Relaxed structures: Fm-3m Cu(100) on P-3m1 PtS2(0001)

5 cells of Cu(100) on 3 of PtS2(0001), with [001] along [11-20]; the film is strained by +3.5% and −0.4% in the plane and −2.0% along its normal. The learned potential PET-MAD placed the film on the substrate, for up to three pairs of terminations. DFT then relaxed up to 6 Å on each side of the interface, with the rest of the substrate held and the rest of the film rigid, and the same atoms of each slab alone.

The strained slab of Fm-3m Cu(100) alone (Cu35), relaxed in r2SCAN+rVV10:
35
Lattice="3.5561 0 0 -1.7781 9.2391 0 0 0 24" pbc="T T F"
Cu 2.83 0.834 6.849
Cu 1.053 2.682 6.849
Cu -0.726 4.53 6.849
Cu 1.052 6.377 6.849
Cu -0.726 8.225 6.849
Cu 1.053 0.834 8.533
Cu 2.831 2.682 8.533
Cu 1.053 4.53 8.533
Cu -0.725 6.378 8.533
Cu 1.052 8.226 8.533
Cu 2.831 0.834 10.271
Cu 1.053 2.682 10.271
Cu -0.725 4.53 10.271
Cu 1.053 6.378 10.271
Cu -0.725 8.226 10.271
Cu 1.053 0.834 12.001
Cu 2.831 2.682 12.001
Cu 1.053 4.53 12.001
Cu -0.725 6.378 12.001
Cu 1.053 8.226 12.001
Cu 2.83 0.835 13.716
Cu 1.052 2.683 13.716
Cu -0.726 4.531 13.716
Cu 1.052 6.379 13.716
Cu -0.726 8.227 13.716
Cu 1.05 0.833 15.462
Cu 2.829 2.681 15.462
Cu 1.05 4.528 15.462
Cu -0.728 6.376 15.462
Cu 1.05 8.224 15.462
Cu 2.828 0.832 17.143
Cu 1.05 2.68 17.143
Cu -0.728 4.528 17.143
Cu 1.05 6.376 17.143
Cu -0.728 8.223 17.143
